Relaxed structures from a DFT study of gaseous Hf(OMe)4(NHMe2); name: (dimethylamine)tetramethoxohafnium

They can include metastable forms and fragments. An ion may have rearranged or come apart. Learned potentials proposed many of the starting structures.

The neutral form of Hf(OMe)4(NHMe2) (6 C, 19 H, 1 Hf, 1 N and 4 O atoms, singlet), relaxed in ωB97X-D3(BJ):
31
pbc="F F F"
Hf -0.011 0.213 0.169
C -0.83 2.931 -1.258
O -0.255 1.66 -1.165
H -1.313 3.235 -0.31
H -0.066 3.692 -1.507
H -1.599 2.959 -2.053
C 2.481 0.325 2.131
O 1.808 0.039 0.939
H 1.804 0.757 2.893
H 3.3 1.049 1.958
H 2.93 -0.59 2.559
C -2.227 -2.023 0.62
O -1.129 -1.418 0
H -2.615 -1.413 1.458
H -1.954 -3.016 1.024
H -3.053 -2.172 -0.1
C -1.559 1.6 2.772
O -0.909 1.029 1.684
H -1.723 0.856 3.573
H -2.546 2.004 2.479
H -0.967 2.431 3.199
C 0.226 -0.926 -2.879
N 1.103 -0.815 -1.704
C 1.714 -2.104 -1.346
H 0.758 -1.354 -3.748
H -0.161 0.07 -3.132
H -0.619 -1.579 -2.618
H 1.842 -0.147 -1.907
H 2.263 -2.547 -2.196
H 0.913 -2.792 -1.039
H 2.395 -1.954 -0.498

The cation of Hf(OMe)4(NHMe2) (6 C, 19 H, 1 Hf, 1 N and 4 O atoms, charge +1, doublet), relaxed in ωB97X-D3(BJ):
31
pbc="F F F"
Hf -0.607 0.962 0.279
C -1.072 3.645 -1.599
O -0.799 2.482 -0.854
H -0.13 4.101 -1.946
H -1.689 3.398 -2.477
H -1.612 4.379 -0.98
C 2.502 1.15 0.947
O 1.347 0.475 0.456
H 3.386 0.499 0.849
H 2.378 1.409 2.011
H 2.686 2.072 0.371
C -2.087 -1.6 -1.144
O -1.176 -0.701 -0.561
H -2.725 -2.066 -0.375
H -1.546 -2.401 -1.68
H -2.735 -1.088 -1.874
C -2.034 1.561 3.204
O -1.371 1.239 2.004
H -2.442 2.583 3.155
H -1.333 1.5 4.052
H -2.863 0.857 3.381
C 1.615 -2.124 -1.915
N 1.456 -1.937 -0.504
C 1.151 -3.027 0.372
H 2.696 -2.239 -2.132
H 1.254 -1.231 -2.445
H 1.094 -3.031 -2.253
H 1.503 -0.936 -0.099
H 1.76 -3.909 0.114
H 0.087 -3.296 0.227
H 1.305 -2.726 1.416

The neutral form of Hf(OMe)3(NHMe2) (5 C, 16 H, 1 Hf, 1 N and 3 O atoms, doublet), relaxed in ωB97X-D3(BJ):
26
pbc="F F F"
Hf -0.125 -0.435 0.456
C 0.708 -1.593 -2.513
O 0.65 -0.954 -1.277
H 0.004 -2.444 -2.567
H 1.724 -1.985 -2.704
H 0.458 -0.897 -3.337
C -1.29 -3.2 1.872
O -0.88 -2.028 1.244
H -2.392 -3.234 1.959
H -0.866 -3.275 2.889
H -0.967 -4.09 1.302
C -2.706 1.192 1.404
O -1.388 1.007 0.974
H -3.348 1.554 0.578
H -3.15 0.255 1.79
H -2.75 1.944 2.214
C 0.693 2.253 -1.084
N 1.213 1.542 0.094
C 2.66 1.313 0.006
H -0.382 2.435 -0.946
H 1.21 3.215 -1.246
H 0.837 1.616 -1.969
H 1.002 2.094 0.921
H 3.013 0.839 0.932
H 3.217 2.253 -0.163
H 2.855 0.625 -0.829

The cation of Hf(OMe)3(NHMe2) (5 C, 16 H, 1 Hf, 1 N and 3 O atoms, charge +1, singlet), relaxed in ωB97X-D3(BJ):
26
pbc="F F F"
Hf -0.464 -0.337 0.095
C 0.128 -1.405 -2.975
O -0.014 -0.869 -1.675
H -0.019 -2.496 -2.953
H 1.139 -1.192 -3.356
H -0.613 -0.955 -3.654
C -0.132 -2.709 2.37
O -0.166 -1.638 1.448
H -1.042 -2.704 2.989
H 0.747 -2.606 3.025
H -0.065 -3.668 1.832
C -3.357 1.234 0.368
O -2.061 0.678 0.273
H -3.921 1.038 -0.557
H -3.895 0.794 1.222
H -3.282 2.323 0.515
C 1.009 2.323 -0.447
N 1.148 1.193 0.511
C 2.479 0.535 0.419
H 0.031 2.803 -0.306
H 1.807 3.065 -0.298
H 1.074 1.93 -1.472
H 1.045 1.566 1.454
H 2.547 -0.259 1.176
H 3.289 1.263 0.578
H 2.589 0.092 -0.581

The anion of Hf(OMe)3(NHMe2) (5 C, 16 H, 1 Hf, 1 N and 3 O atoms, charge -1, singlet), relaxed in ωB97X-D3(BJ):
26
pbc="F F F"
Hf -0.102 -0.397 0.351
C 1.054 -1.985 -2.158
O 0.956 -0.896 -1.307
H 0.544 -2.888 -1.761
H 2.115 -2.264 -2.336
H 0.602 -1.77 -3.151
C -1.691 -3.133 1.372
O -1.053 -2.012 0.887
H -2.354 -3.585 0.605
H -2.321 -2.896 2.254
H -0.965 -3.91 1.686
C -2.281 1.154 2.028
O -1.102 1.123 1.293
H -3.074 1.731 1.503
H -2.694 0.142 2.221
H -2.126 1.635 3.017
C 0.443 2.367 -1.234
N 1.1 1.675 -0.128
C 2.547 1.58 -0.297
H -0.637 2.422 -1.031
H 0.844 3.39 -1.384
H 0.592 1.786 -2.156
H 0.857 2.123 0.751
H 2.978 1.089 0.587
H 3.015 2.576 -0.443
H 2.754 0.943 -1.168
